Relaxed surfaces of Cs2Ti9Pb5Bi6 (R-3m)

Miller indices refer to the conventional cell with roughly a = 5.8 Å, c = 60.4 Å. A slab's termination, or an adsorbate's site, needn't be the most stable one. Unless it was free, the lattice is the bulk crystal's, which may come from another functional.

A (0001) slab (6 Bi, 2 Cs, 5 Pb and 9 Ti atoms, net moment 2.1 μB), relaxed in r2SCAN+rVV10:
22
Lattice="5.8285 0 0 -2.9143 5.0477 0 0 0 34.1623" pbc="T T F"
Cs 0 0 8.182
Bi 2.914 1.683 9.864
Bi 0 3.365 9.863
Ti -1.456 2.524 12.225
Ti 1.456 2.524 12.225
Ti 0 5.046 12.225
Bi 0 0 12.376
Pb 2.914 1.683 14.662
Pb 0 3.365 14.663
Pb 0 0 17.081
Ti 2.914 0 17.081
Ti -1.457 2.524 17.081
Ti 1.457 2.524 17.081
Pb 2.914 1.683 19.5
Pb 0 3.365 19.501
Bi 0 0 21.787
Ti 2.914 0.001 21.937
Ti 1.458 2.523 21.937
Ti 4.37 2.523 21.937
Bi 2.914 1.683 24.3
Bi 0 3.365 24.298
Cs 0 0 25.98

A (10-11) slab (18 Bi, 6 Cs, 15 Pb and 27 Ti atoms, net moment 3.5 μB), relaxed in r2SCAN+rVV10 with the first 26 atoms held:
66
Lattice="5.8285 0 0 -2.9143 20.2324 0 0 0 31.0801" pbc="T T F"
Bi 2.914 5.098 12.83
Ti 0 5.257 12.814
Ti 0 0.42 13.22
Pb 2.914 0.42 13.22
Ti 2.914 15.815 13.626
Bi 0 15.974 13.611
Cs 0 11.792 13.96
Bi 0 7.74 14.298
Pb 0 2.97 14.696
Pb 2.914 18.383 15.098
Ti 1.459 5.467 15.333
Ti 4.37 5.467 15.333
Bi 2.914 13.597 15.497
Ti 1.457 0.63 15.735
Ti 4.371 0.63 15.735
Bi 2.914 7.895 15.973
Ti -1.459 16.024 16.138
Ti 1.459 16.024 16.138
Pb 2.914 3.109 16.373
Pb 0 18.522 16.775
Bi 0 13.752 17.173
Cs 0 9.7 17.511
Ti 2.914 5.677 17.845
Bi 0 5.518 17.86
Pb 0 0.84 18.25
Ti 2.914 0.84 18.25
Pb 2.914 20.189 8.211
Ti 2.914 0.03 8.374
Cs 2.914 11.296 8.486
Bi 2.914 15.518 8.602
Ti 0 15.392 8.813
Bi 2.914 7.108 9.049
Pb 2.914 2.564 9.593
Pb 0 17.95 9.972
Bi 0 13.083 10.344
Ti 1.497 4.97 10.366
Ti 4.331 4.97 10.366
Bi 0 7.427 10.512
Ti 1.475 0.195 10.698
Ti 4.354 0.195 10.698
Ti -1.467 15.576 11.105
Ti 1.467 15.576 11.105
Pb 0 2.656 11.336
Pb 2.914 18.095 11.733
Bi 2.914 13.265 12.078
Cs 2.914 9.162 12.334
Bi 2.914 16.346 18.593
Ti 0 16.19 18.666
Cs 2.914 12.299 19.123
Bi 2.914 8.213 19.403
Pb 2.914 3.404 19.744
Pb 0 18.806 20.104
Ti 1.464 5.898 20.37
Ti 4.364 5.898 20.37
Ti 1.457 1.059 20.69
Ti 4.372 1.059 20.69
Bi 0 14.02 20.957
Ti -1.498 16.481 21.077
Ti 1.498 16.481 21.077
Bi 0 8.366 21.155
Pb 0 3.44 21.428
Pb 2.914 18.963 21.583
Bi 2.914 14.362 22.414
Ti 0 6.008 22.637
Bi 2.914 5.934 22.876
Cs 2.914 10.156 22.991

A (02-21) slab (30 Bi, 10 Cs, 25 Pb and 45 Ti atoms, net moment 4.6 μB), relaxed in r2SCAN+rVV10:
110
Lattice="5.8285 0 0 -2.9143 40.3597 0 0 0 28.7497" pbc="T T F"
Bi 0 33.104 8.142
Bi 2.914 6.866 8.42
Cs 2.914 11.192 8.52
Pb 0 37.766 8.664
Pb 2.914 2.189 8.756
Cs 2.914 28.695 8.8
Bi 2.914 15.295 9.243
Ti -1.414 35.317 9.32
Ti 1.414 35.317 9.32
Pb 2.914 19.963 9.368
Bi 2.914 24.609 9.41
Ti -1.452 40.142 9.434
Ti 1.452 40.142 9.434
Ti 1.496 4.61 9.506
Ti 4.333 4.61 9.506
Ti 0 15.106 9.455
Ti 0 19.956 9.553
Ti 0 24.796 9.631
Bi 2.914 32.877 9.602
Bi 0 7.047 9.886
Pb 0 2.198 10.247
Pb 2.914 37.695 10.153
Bi 0 12.614 10.673
Pb 0 17.504 10.934
Bi 0 27.242 10.94
Pb 0 22.354 11.031
Cs 0 31.248 11.531
Ti 1.48 14.996 11.736
Ti 4.348 14.996 11.736
Ti 2.914 35.154 11.747
Bi 0 35.323 11.804
Ti 0 4.669 11.935
Cs 2.914 8.592 11.913
Ti 1.459 19.912 11.87
Ti 4.369 19.912 11.87
Ti -1.486 24.837 11.914
Ti 1.486 24.837 11.914
Pb 0 40.093 11.894
Ti 2.914 40.093 11.86
Bi 2.914 4.503 11.986
Bi 2.914 12.566 12.388
Pb 2.914 17.436 12.673
Bi 2.914 27.268 12.651
Pb 2.914 22.356 12.762
Bi 2.914 32.784 13.37
Pb 2.914 37.61 13.475
Pb 0 2.152 13.571
Bi 0 6.962 13.653
Cs 0 11.008 14.171
Ti 2.914 14.84 14.29
Bi 0 15.045 14.29
Ti -1.46 35.145 14.28
Ti 1.46 35.145 14.28
Pb 0 19.864 14.375
Ti 2.914 19.864 14.375
Ti -1.457 40.044 14.375
Ti 1.457 40.044 14.375
Ti 1.46 4.584 14.47
Ti 4.369 4.584 14.47
Bi 0 24.683 14.46
Ti 2.914 24.889 14.46
Cs 0 28.721 14.579
Bi 0 32.767 15.097
Pb 0 37.576 15.179
Pb 2.914 2.118 15.274
Bi 2.914 6.944 15.38
Pb 2.914 17.372 15.988
Bi 2.914 12.461 16.098
Pb 2.914 22.292 16.077
Bi 2.914 27.163 16.362
Ti 1.486 14.891 16.835
Ti 4.343 14.891 16.835
Cs 2.914 31.136 16.836
Ti 0 35.06 16.815
Bi 2.914 35.226 16.763
Bi 0 4.405 16.946
Ti 1.459 19.817 16.88
Ti 4.369 19.817 16.88
Ti 0 39.995 16.89
Pb 2.914 39.995 16.856
Ti 2.914 4.575 17.002
Ti -1.48 24.732 17.013
Ti 1.48 24.732 17.013
Cs 0 8.481 17.218
Pb 0 17.375 17.718
Bi 0 12.487 17.81
Pb 0 22.225 17.816
Bi 0 27.114 18.076
Pb 0 37.531 18.503
Pb 2.914 2.034 18.597
Bi 0 32.682 18.864
Bi 2.914 6.851 19.148
Ti 0 14.933 19.119
Ti 0 19.772 19.197
Ti -1.496 35.118 19.243
Ti 1.496 35.118 19.243
Bi 2.914 15.12 19.339
Ti 0 24.622 19.294
Ti -1.462 39.946 19.315
Ti 1.462 39.946 19.315
Ti 1.414 4.411 19.429
Ti 4.415 4.411 19.429
Pb 2.914 19.765 19.382
Bi 2.914 24.433 19.506
Cs 2.914 11.033 19.95
Pb 2.914 37.54 19.994
Pb 0 1.963 20.086
Cs 2.914 28.536 20.23
Bi 2.914 32.862 20.33
Bi 0 6.624 20.607

A (01-12) slab (18 Bi, 6 Cs, 15 Pb and 27 Ti atoms, net moment 3.6 μB), relaxed in r2SCAN+rVV10 with the first 25 atoms held:
66
Lattice="5.8285 0 0 0 20.4412 0 0 0 30.8454" pbc="T T F"
Pb 0 18.779 12.698
Ti 2.914 18.779 12.698
Bi 2.914 11.38 13.169
Bi 0 2.969 13.471
Ti 2.914 3.127 13.495
Pb 2.914 16.117 13.959
Cs 0 7.108 14.162
Ti 1.459 13.576 14.387
Ti 4.37 13.576 14.387
Pb 2.914 0.447 14.756
Bi 0 11.118 14.831
Ti 1.457 18.364 15.187
Ti 4.371 18.364 15.187
Bi 2.914 5.168 15.544
Pb 0 15.84 15.619
Ti 1.455 2.711 15.987
Ti 4.373 2.711 15.987
Cs 2.914 9.178 16.213
Pb 0 0.169 16.415
Ti 0 13.16 16.88
Bi 2.914 13.318 16.904
Bi 0 4.906 17.206
Ti 0 17.948 17.677
Pb 2.914 17.948 17.677
Bi 0 10.549 18.148
Bi 0 12.37 8.062
Cs 2.914 7.747 8.39
Bi 2.914 3.718 8.486
Ti 0 3.812 8.737
Pb 0 16.931 9.205
Bi 2.914 11.95 9.489
Ti 1.416 14.414 9.512
Ti 4.413 14.414 9.512
Pb 0 1.174 9.765
Ti 1.46 19.184 10.285
Ti 4.369 19.184 10.285
Bi 0 6.061 10.377
Pb 2.914 16.66 10.664
Ti 1.469 3.549 10.995
Ti 4.36 3.549 10.995
Cs 0 10.031 11.166
Pb 2.914 1.009 11.423
Ti 2.914 13.944 11.894
Bi 0 14.09 11.975
Bi 2.914 5.805 12.129
Bi 2.914 2.173 18.393
Ti 0 2.344 18.457
Pb 0 15.298 18.946
Cs 2.914 6.219 19.207
Ti 1.45 12.744 19.371
Ti 4.379 12.744 19.371
Pb 0 20.058 19.719
Bi 2.914 10.21 19.943
Ti 1.472 17.55 20.168
Ti 4.357 17.55 20.168
Pb 2.914 15.027 20.683
Ti 1.503 1.856 20.858
Ti 4.326 1.856 20.858
Bi 0 4.315 20.891
Pb 2.914 19.831 21.437
Ti 2.914 12.391 21.647
Cs 0 8.513 21.911
Bi 0 12.534 21.864
Bi 2.914 3.909 22.311
Ti 2.914 17.206 22.468
Pb 0 17.112 22.629

A (11-20) slab (24 Bi, 8 Cs, 20 Pb and 36 Ti atoms, net moment 9 μB), relaxed in r2SCAN+rVV10:
88
Lattice="10.0953 0 0 3.3651 20.1623 0 0 0 28.0406" pbc="T T F"
Ti 2.561 0.016 8.545
Ti 7.473 4.696 8.539
Ti 10.979 15.436 8.533
Cs 8.661 11.45 9.147
Bi 8.49 7.184 9.249
Cs 4.906 8.777 9.191
Bi 12.084 12.972 9.241
Bi 1.561 7.016 9.39
Bi 5.164 13.151 9.433
Pb 1.67 2.458 9.649
Pb 5.094 17.716 9.625
Ti 0.074 0 9.731
Pb 8.378 2.284 9.677
Bi 4.953 4.698 9.692
Bi 8.451 15.503 9.683
Pb 11.804 17.856 9.692
Pb 8.493 20.159 9.691
Ti 9.997 4.751 9.76
Ti 3.394 15.408 9.771
Ti 2.569 0.002 11.143
Ti 2.422 4.854 11.068
Ti 7.497 4.937 11.119
Ti 10.989 15.219 11.12
Ti 5.916 15.337 11.085
Ti 10.941 20.153 11.139
Cs 9.943 8.846 12.416
Cs 3.369 11.309 12.441
Bi 6.746 12.858 12.438
Bi 3.251 7.279 12.478
Pb 3.327 2.439 12.611
Pb 6.682 2.455 12.583
Bi 10.011 4.748 12.579
Ti 4.954 4.918 12.579
Bi 6.597 7.304 12.556
Bi 10.098 12.876 12.553
Ti 8.428 15.246 12.568
Bi 3.39 15.41 12.589
Pb 6.752 17.727 12.614
Pb 10.114 17.698 12.599
Pb 3.411 20.158 12.571
Ti 8.437 20.158 12.586
Ti 7.598 -0.001 13.985
Ti 2.439 4.928 14.013
Ti 7.486 4.928 14.028
Ti 5.913 15.224 14.008
Ti 10.96 15.224 14.032
Ti 2.55 -0.001 14.055
Pb 8.375 2.439 15.43
Pb 5.066 17.698 15.441
Pb 11.799 17.727 15.426
Pb 1.634 2.455 15.457
Bi 4.963 4.748 15.461
Ti 10.002 4.918 15.461
Bi 1.55 7.304 15.485
Bi 5.051 12.876 15.488
Ti 3.38 15.246 15.472
Bi 8.438 15.41 15.451
Ti 3.39 20.158 15.455
Pb 8.459 20.158 15.47
Bi 8.299 7.279 15.562
Cs 4.895 8.846 15.625
Cs 8.416 11.309 15.6
Bi 11.794 12.858 15.603
Ti 7.617 0.002 16.898
Ti 2.449 4.937 16.921
Ti 5.941 15.219 16.921
Ti 5.894 20.153 16.902
Ti 7.47 4.854 16.973
Ti 10.963 15.337 16.956
Ti 5.122 0 18.309
Bi 10 4.698 18.349
Ti 4.949 4.751 18.281
Ti 8.442 15.408 18.27
Pb 6.756 17.856 18.348
Pb 3.446 20.159 18.35
Pb 3.33 2.284 18.364
Pb 6.717 2.458 18.392
Bi 3.403 15.503 18.358
Pb 10.142 17.716 18.416
Bi 10.212 13.151 18.607
Bi 6.609 7.016 18.65
Bi 3.443 7.184 18.792
Cs 9.954 8.777 18.85
Bi 7.037 12.972 18.8
Cs 3.613 11.45 18.893
Ti 7.609 0.016 19.495
Ti 2.426 4.696 19.502
Ti 5.931 15.436 19.508

A (20-25) slab (30 Bi, 10 Cs, 25 Pb and 45 Ti atoms, net moment 4.1 μB), relaxed in r2SCAN+rVV10 with the first 53 atoms held:
110
Lattice="5.8285 0 0 -2.9143 41.1929 0 0 0 31.0283" pbc="T T F"
Pb 2.914 17.027 12.626
Bi 2.914 32.765 12.78
Ti 1.457 19.566 12.956
Ti 4.371 19.566 12.956
Pb 0 40.162 12.956
Ti 2.914 40.162 12.956
Bi 0 6.366 13.131
Pb 0 22.104 13.285
Bi 2.914 12.325 13.607
Cs 2.914 28.785 13.611
Ti 1.459 14.813 13.946
Ti 4.37 14.813 13.946
Ti 2.914 35.41 13.949
Bi 0 35.566 13.915
Pb 0 1.68 14.109
Pb 0 17.37 14.273
Ti 1.459 4.237 14.436
Ti 4.37 4.237 14.436
Ti 0 24.833 14.433
Bi 2.914 24.677 14.468
Bi 2.914 6.725 14.775
Cs 0 31.458 14.772
Pb 2.914 38.139 15.097
Bi 0 12.684 15.251
Ti 0 20.081 15.426
Pb 2.914 20.081 15.426
Ti -1.457 40.677 15.426
Ti 1.457 40.677 15.426
Bi 0 27.478 15.602
Pb 2.914 2.023 15.756
Cs 0 8.704 16.081
Bi 2.914 33.437 16.077
Ti 0 15.329 16.42
Bi 2.914 15.485 16.385
Ti -1.459 35.925 16.417
Ti 1.459 35.925 16.417
Pb 0 22.792 16.58
Pb 0 38.482 16.744
Bi 0 4.596 16.938
Ti 2.914 4.752 16.904
Ti -1.459 25.349 16.907
Ti 1.459 25.349 16.907
Cs 2.914 11.377 17.242
Bi 2.914 27.836 17.246
Pb 0 18.058 17.567
Bi 0 33.796 17.721
Pb 0 0 17.897
Ti 2.914 0 17.897
Ti -1.457 20.596 17.897
Ti 1.457 20.596 17.897
Bi 2.914 7.397 18.073
Pb 2.914 23.135 18.227
Bi 0 13.356 18.548
Bi 2.914 5.02 7.991
Bi 2.914 34.524 9.007
Ti 0 34.485 9.236
Pb 2.914 0.615 9.38
Bi 0 5.557 9.399
Cs 2.914 30.337 9.449
Ti 1.502 3.121 9.598
Ti 4.327 3.121 9.598
Pb 0 37.183 10.115
Bi 2.914 26.302 10.556
Ti -1.457 39.627 10.562
Ti 1.457 39.627 10.562
Pb 0 0.966 10.85
Cs 2.914 7.433 10.961
Bi 0 32.35 11.017
Bi 0 14.507 11.46
Ti -1.457 34.893 11.475
Ti 1.457 34.893 11.475
Ti 2.914 14.357 11.707
Pb 2.914 21.777 11.793
Pb 2.914 37.433 11.796
Cs 0 10.616 11.928
Bi 2.914 3.587 12.043
Ti 0 3.749 11.961
Ti -1.488 24.3 12.043
Ti 1.488 24.3 12.043
Bi 0 26.768 11.963
Ti 1.488 15.849 18.795
Ti 4.34 15.849 18.795
Bi 2.914 36.601 18.796
Ti 0 36.414 18.873
Pb 2.914 2.71 19.039
Cs 0 29.499 18.961
Pb 2.914 18.36 19.242
Ti 2.914 25.803 19.182
Ti 1.467 5.28 19.373
Ti 4.362 5.28 19.373
Bi 0 25.622 19.462
Bi 0 7.835 19.804
Cs 2.914 32.757 19.896
Pb 0 39.209 20.019
Bi 2.914 13.801 20.185
Ti 2.914 21.058 20.159
Pb 0 21.18 20.338
Ti 1.441 0.533 20.368
Ti 4.388 0.533 20.368
Pb 0 3.066 20.742
Ti -1.514 37.062 21.248
Ti 1.514 37.062 21.248
Cs 2.914 9.811 21.41
Bi 0 34.634 21.474
Ti 0 5.75 21.631
Pb 2.914 39.533 21.754
Bi 2.914 5.64 21.856
Ti 0 0.998 22.663
Pb 2.914 1.111 22.805
Bi 2.914 35.153 22.867

A (20-25) slab (30 Bi, 10 Cs, 25 Pb and 45 Ti atoms, net moment 5 μB), relaxed in r2SCAN+rVV10 with the first 53 atoms held:
110
Lattice="5.8285 0 0 -2.9143 41.1929 0 0 0 31.0283" pbc="T T F"
Bi 0 28.867 12.48
Pb 2.914 19.089 12.802
Bi 2.914 34.827 12.956
Ti 0 1.031 13.131
Pb 2.914 1.031 13.131
Ti -1.457 21.627 13.131
Ti 1.457 21.627 13.131
Bi 0 8.428 13.307
Pb 0 24.166 13.461
Bi 2.914 14.387 13.782
Cs 2.914 30.847 13.786
Ti 1.459 16.875 14.122
Ti 4.37 16.875 14.122
Ti 2.914 37.472 14.125
Bi 0 37.628 14.09
Pb 0 3.742 14.284
Pb 0 19.432 14.449
Ti 1.459 6.299 14.612
Ti 4.37 6.299 14.612
Bi 2.914 26.739 14.643
Ti 0 26.894 14.608
Cs 0 33.52 14.947
Bi 2.914 8.786 14.951
Pb 2.914 40.2 15.272
Bi 0 14.746 15.426
Ti 1.457 1.546 15.602
Ti 4.371 1.546 15.602
Ti 0 22.143 15.602
Pb 2.914 22.143 15.602
Bi 0 29.54 15.777
Pb 2.914 4.085 15.932
Cs 0 10.766 16.257
Bi 2.914 35.499 16.253
Ti 0 17.391 16.595
Bi 2.914 17.547 16.561
Ti -1.459 37.987 16.592
Ti 1.459 37.987 16.592
Pb 0 24.854 16.755
Pb 0 40.543 16.919
Bi 0 6.658 17.114
Ti 2.914 6.813 17.079
Ti -1.459 27.41 17.082
Ti 1.459 27.41 17.082
Cs 2.914 13.439 17.418
Bi 2.914 29.898 17.421
Pb 0 20.119 17.743
Bi 0 35.857 17.897
Pb 0 2.062 18.073
Ti 2.914 2.062 18.073
Ti -1.457 22.658 18.073
Ti 1.457 22.658 18.073
Bi 2.914 9.459 18.248
Pb 2.914 25.197 18.402
Bi 2.914 7.083 8.16
Pb 2.914 41.146 8.218
Ti 2.914 0.054 8.367
Cs 0 28.906 8.357
Bi 2.914 36.627 9.162
Pb 2.914 2.704 9.279
Ti 0 36.485 9.395
Bi 0 7.601 9.546
Cs 2.914 32.664 9.703
Ti 1.511 5.171 9.774
Ti 4.317 5.171 9.774
Bi 0 25.482 9.779
Ti 2.914 25.859 9.903
Pb 0 39.161 10.244
Ti 1.472 0.504 10.658
Ti 4.357 0.504 10.658
Pb 0 21.119 10.674
Bi 2.914 28.531 10.667
Ti 2.914 21.133 10.852
Pb 0 3.021 11.009
Cs 2.914 9.464 11.146
Bi 0 34.405 11.23
Bi 0 16.584 11.568
Ti -1.464 36.953 11.65
Ti 1.464 36.953 11.65
Ti 2.914 16.419 11.846
Pb 2.914 23.788 11.788
Pb 2.914 39.516 11.978
Ti 0 5.818 12.147
Cs 0 12.707 12.087
Ti -1.444 26.387 12.134
Ti 1.444 26.387 12.134
Bi 2.914 5.626 12.226
Ti 1.495 17.951 18.986
Ti 4.333 17.951 18.986
Bi 2.914 38.636 18.98
Bi 0 15.493 19.073
Cs 0 31.585 19.14
Ti 0 38.472 19.068
Pb 2.914 4.779 19.224
Pb 2.914 20.462 19.24
Ti 2.914 27.86 19.329
Ti 1.427 7.289 19.468
Ti 4.402 7.289 19.468
Bi 0 27.715 19.622
Bi 0 9.726 19.901
Cs 2.914 34.802 20.071
Pb 2.914 0.058 20.189
Ti 1.453 2.585 20.467
Ti 4.376 2.585 20.467
Bi 2.914 15.954 20.458
Pb 0 5.07 20.695
Ti -1.509 39.096 21.429
Ti 1.509 39.096 21.429
Bi 0 36.665 21.65
Pb 0 0.416 21.658
Bi 2.914 37.202 23.052

A (02-27) slab (30 Bi, 10 Cs, 25 Pb and 45 Ti atoms, net moment 4 μB), relaxed in r2SCAN+rVV10 with the first 54 atoms held:
110
Lattice="5.8285 0 0 2.9143 42.0095 0 0 0 31.7342" pbc="T T F"
Bi 2.914 30.361 13.035
Pb 2.914 19.317 13.315
Cs 2.914 7.517 13.374
Ti 1.457 16.759 13.444
Ti 4.371 16.759 13.444
Ti 2.914 37.764 13.444
Pb 5.829 37.764 13.444
Cs 5.829 26.001 13.515
Pb 5.829 14.202 13.574
Bi 5.829 3.157 13.854
Pb 2.914 34.971 14.382
Ti 5.829 11.391 14.508
Ti 4.37 32.397 14.505
Ti 7.287 32.397 14.505
Bi 2.914 11.545 14.551
Bi 2.914 23.912 14.657
Bi 5.829 29.904 14.655
Bi 2.914 0.261 14.761
Ti 5.829 0.415 14.803
Ti 4.373 21.419 14.806
Ti 7.284 21.419 14.806
Pb 5.829 18.844 14.93
Bi 5.829 8.649 15.458
Pb 2.914 39.614 15.738
Cs 2.914 27.814 15.797
Cs 2.914 4.289 15.937
Pb 2.914 16.052 15.867
Ti 5.829 16.052 15.867
Ti 4.371 37.056 15.867
Ti 7.286 37.056 15.867
Pb 5.829 34.499 15.997
Bi 5.829 23.454 16.276
Pb 5.829 13.259 16.804
Ti 1.455 10.685 16.928
Ti 4.373 10.685 16.928
Ti 5.829 31.689 16.931
Bi 2.914 31.842 16.973
Bi 5.829 2.199 17.08
Bi 2.914 8.192 17.077
Bi 2.914 20.558 17.183
Ti 5.829 20.712 17.226
Ti 4.373 41.716 17.229
Ti 7.284 41.716 17.229
Pb 5.829 39.141 17.352
Bi 5.829 28.946 17.88
Cs 5.829 6.102 18.22
Pb 5.829 17.902 18.16
Ti 1.457 15.344 18.29
Ti 4.371 15.344 18.29
Pb 2.914 36.349 18.29
Ti 5.829 36.349 18.29
Pb 2.914 12.787 18.419
Cs 2.914 24.586 18.36
Bi 2.914 1.742 18.699
Bi 5.829 32.174 7.991
Pb 2.914 39.282 8.647
Ti 5.829 39.146 8.774
Bi 2.914 31.537 9.334
Pb 5.829 36.425 9.463
Ti 4.432 33.926 9.779
Ti 7.225 33.926 9.779
Bi 5.829 1.622 9.915
Ti 2.914 1.75 10.156
Cs 5.829 5.628 10.359
Bi 2.914 10.207 10.541
Cs 5.829 29.491 10.694
Pb 5.829 41.031 10.88
Ti 4.386 38.488 11.025
Ti 7.271 38.488 11.025
Pb 5.829 17.536 11.058
Ti 2.914 17.405 11.224
Pb 2.914 35.955 11.177
Bi 5.829 9.677 11.887
Pb 2.914 14.654 11.909
Bi 2.914 3.711 12.115
Ti 2.914 33.069 12.095
Ti 1.504 12.124 12.162
Ti 4.324 12.124 12.162
Bi 5.829 33.25 12.185
Bi 5.829 21.983 12.306
Ti 1.444 1.139 12.386
Ti 4.384 1.139 12.386
Pb 2.914 40.554 12.525
Ti 2.914 22.058 12.571
Ti 2.914 10.049 19.128
Pb 5.829 33.537 19.227
Bi 5.829 10.115 19.372
Ti 4.374 30.975 19.354
Ti 7.283 30.975 19.354
Pb 2.914 17.459 19.621
Ti 1.492 19.996 19.571
Ti 4.337 19.996 19.571
Bi 2.914 28.409 19.648
Bi 2.914 40.886 19.565
Ti 5.829 41.043 19.655
Bi 5.829 22.445 19.826
Pb 5.829 38.173 20.541
Ti 4.374 35.628 20.631
Ti 7.283 35.628 20.631
Pb 2.914 33.163 20.872
Cs 5.829 2.651 21.036
Bi 2.914 21.895 21.193
Cs 5.829 26.472 21.381
Ti 2.914 30.419 21.565
Bi 5.829 30.481 21.807
Pb 2.914 37.699 21.984
Ti 4.324 40.211 21.961
Ti 7.333 40.211 21.961
Bi 2.914 0.603 22.375
Bi 2.914 41.957 23.734

A (10-14) slab (18 Bi, 6 Cs, 15 Pb and 27 Ti atoms, net moment 3.8 μB), relaxed in r2SCAN+rVV10 with the first 34 atoms held:
66
Lattice="5.8285 0 0 0 21.2559 0 0 0 32.1148" pbc="T T F"
Bi 0 10.145 12.758
Ti 1.455 12.655 12.805
Ti 4.373 12.655 12.805
Pb 2.914 15.233 12.833
Bi 2.914 4.171 12.978
Pb 0 18.059 13.663
Ti 2.914 18.059 13.663
Bi 2.914 10.692 14.349
Ti 1.455 2.208 14.521
Ti 4.373 2.208 14.521
Pb 2.914 20.886 14.494
Bi 0 4.718 14.569
Bi 0 13.606 15.15
Ti 2.914 13.456 15.202
Cs 2.914 6.835 15.636
Pb 2.914 16.299 16.025
Pb 0 0.162 16.09
Ti 1.457 18.859 16.057
Ti 4.371 18.859 16.057
Cs 0 9.626 16.479
Ti 0 3.006 16.912
Bi 2.914 2.855 16.965
Bi 2.914 11.743 17.546
Ti 1.459 14.254 17.593
Ti 4.37 14.254 17.593
Pb 0 16.831 17.621
Bi 0 5.769 17.766
Ti 0 19.658 18.451
Pb 2.914 19.658 18.451
Bi 0 12.29 19.137
Pb 0 1.229 19.282
Ti 1.459 3.806 19.309
Ti 4.37 3.806 19.309
Bi 2.914 6.316 19.357
Bi 0 2.248 8.024
Bi 2.914 2.939 9.353
Ti 1.409 0.546 9.845
Ti 4.42 0.546 9.845
Pb 0 19.286 9.92
Bi 2.914 12.07 10.366
Ti 0 11.997 10.636
Cs 0 4.984 10.704
Cs 2.914 8.269 11.243
Pb 0 14.782 11.204
Ti 1.456 17.259 11.346
Ti 4.373 17.259 11.346
Pb 2.914 19.803 11.332
Ti 2.914 1.436 12.116
Bi 0 1.29 12.223
Bi 2.914 15.196 19.879
Ti 0 15.023 19.978
Pb 0 17.928 20.787
Ti 1.471 20.468 20.844
Ti 4.357 20.468 20.844
Cs 0 8.204 20.858
Pb 2.914 1.77 20.955
Cs 2.914 11.51 21.413
Ti 2.914 4.524 21.498
Bi 0 4.401 21.747
Ti 1.511 15.934 22.261
Ti 4.317 15.934 22.261
Pb 2.914 18.444 22.468
Bi 0 13.549 22.769
Ti 2.914 21.18 23.072
Pb 0 0.044 23.205
Bi 2.914 14.227 24.091

A (10-14) slab (30 Bi, 10 Cs, 25 Pb and 45 Ti atoms, net moment 8.3 μB), relaxed in r2SCAN+rVV10 with the first 34 atoms held:
110
Lattice="5.8285 0 0 0 21.2559 0 0 0 41.6907" pbc="T T F"
Bi 2.914 11.743 17.546
Ti 1.459 14.254 17.593
Ti 4.37 14.254 17.593
Pb 0 16.831 17.621
Bi 0 5.769 17.766
Ti 0 19.658 18.451
Pb 2.914 19.658 18.451
Bi 0 12.29 19.137
Pb 0 1.229 19.282
Ti 1.459 3.806 19.309
Ti 4.37 3.806 19.309
Bi 2.914 6.316 19.357
Bi 2.914 15.204 19.938
Ti 0 15.054 19.99
Cs 0 8.434 20.424
Pb 0 17.897 20.813
Ti 1.457 20.457 20.845
Ti 4.371 20.457 20.845
Pb 2.914 1.761 20.878
Cs 2.914 11.224 21.267
Ti 2.914 4.604 21.7
Bi 0 4.453 21.753
Bi 0 13.342 22.334
Ti 1.455 15.852 22.381
Ti 4.373 15.852 22.381
Pb 2.914 18.429 22.409
Bi 2.914 7.367 22.554
Pb 0 0 23.239
Ti 2.914 0 23.239
Bi 2.914 13.889 23.925
Pb 2.914 2.827 24.07
Ti 1.455 5.404 24.097
Ti 4.373 5.404 24.097
Bi 0 7.914 24.145
Bi 0 2.179 7.997
Bi 2.914 2.895 9.311
Ti 1.411 0.511 9.844
Ti 4.418 0.511 9.844
Pb 0 19.257 9.962
Bi 2.914 12.13 10.336
Cs 0 4.959 10.631
Ti 0 12.021 10.603
Cs 2.914 8.264 11.055
Pb 0 14.777 11.246
Ti 1.452 17.247 11.411
Ti 4.376 17.247 11.411
Pb 2.914 19.791 11.37
Ti 2.914 1.438 12.104
Bi 0 1.284 12.213
Bi 0 10.054 12.575
Ti 1.463 12.625 12.799
Ti 4.365 12.625 12.799
Bi 2.914 4.185 12.875
Pb 2.914 15.197 12.87
Pb 0 18.047 13.745
Ti 2.914 18.055 13.702
Bi 2.914 10.613 14.272
Ti 1.467 2.243 14.498
Ti 4.362 2.243 14.498
Bi 0 4.745 14.522
Pb 2.914 20.913 14.507
Ti 2.914 13.414 15.215
Bi 0 13.56 15.164
Cs 2.914 6.829 15.568
Pb 2.914 16.295 16.038
Pb 0 0.19 16.097
Ti 1.464 18.88 16.08
Ti 4.365 18.88 16.08
Cs 0 9.636 16.405
Ti 0 3.025 16.891
Bi 2.914 2.888 16.951
Bi 0 16.771 24.733
Ti 2.914 16.633 24.796
Cs 2.914 10.02 25.273
Ti 1.457 0.781 25.624
Ti 4.371 0.781 25.624
Pb 2.914 19.47 25.602
Pb 0 3.364 25.664
Cs 0 12.81 26.114
Bi 2.914 6.088 26.528
Ti 0 6.239 26.473
Bi 2.914 14.898 27.162
Ti 1.45 17.399 27.179
Ti 4.379 17.399 27.179
Pb 0 19.992 27.183
Bi 0 9.041 27.409
Ti 0 1.59 27.997
Pb 2.914 1.605 27.996
Pb 0 4.435 28.825
Bi 0 15.455 28.799
Ti 1.445 7.033 28.889
Ti 4.383 7.033 28.889
Bi 2.914 9.625 29.078
Bi 2.914 18.379 29.451
Ti 0 18.2 29.558
Pb 0 21.123 30.333
Ti 1.471 2.417 30.389
Ti 4.357 2.417 30.389
Pb 2.914 4.972 30.495
Cs 0 11.411 30.612
Ti 2.914 7.715 31.088
Cs 2.914 14.705 31.05
Bi 0 7.551 31.346
Ti 1.509 19.14 31.827
Ti 4.319 19.14 31.827
Pb 2.914 0.391 32.006
Bi 0 16.763 32.374
Ti 2.914 3.127 32.617
Pb 0 3.245 32.753
Bi 2.914 17.464 33.684
